Relaxed point defects in LiPtAl2 (Fm-3m)

Each is one defect in a periodic cell, named by the atoms that it adds and removes. Nearby atoms may have rearranged, and its site needn't be the most stable one. Unless it was free, the lattice is the bulk crystal's, which may come from another functional.

One interstitial H atom (Al8HLi4Pt4), relaxed in r2SCAN with the lattice free:
17
Lattice="0.0002 0.0357 -6.0667 6.1304 0 0.0002 0 -6.0796 0.0359" pbc="T T T"
Pt 3.045 -2.979 -6.025
Li 6.11 -3.068 -5.919
Al 1.524 -4.495 -4.511
Al 4.565 -4.495 -4.511
Al 1.5 -1.448 -4.546
Al 4.589 -1.448 -4.546
Pt 3.045 -5.948 -3.051
Li 6.11 -6.017 -2.988
Li 3.045 -2.961 -2.991
Pt 6.11 -2.969 -3.023
H 3.045 -0.966 -1.813
Al 1.493 -4.484 -1.48
Al 4.597 -4.483 -1.48
Al 1.366 -1.563 -1.407
Al 4.723 -1.563 -1.407
Li 3.045 -6.053 0.025
Pt 6.11 -6.022 0.036
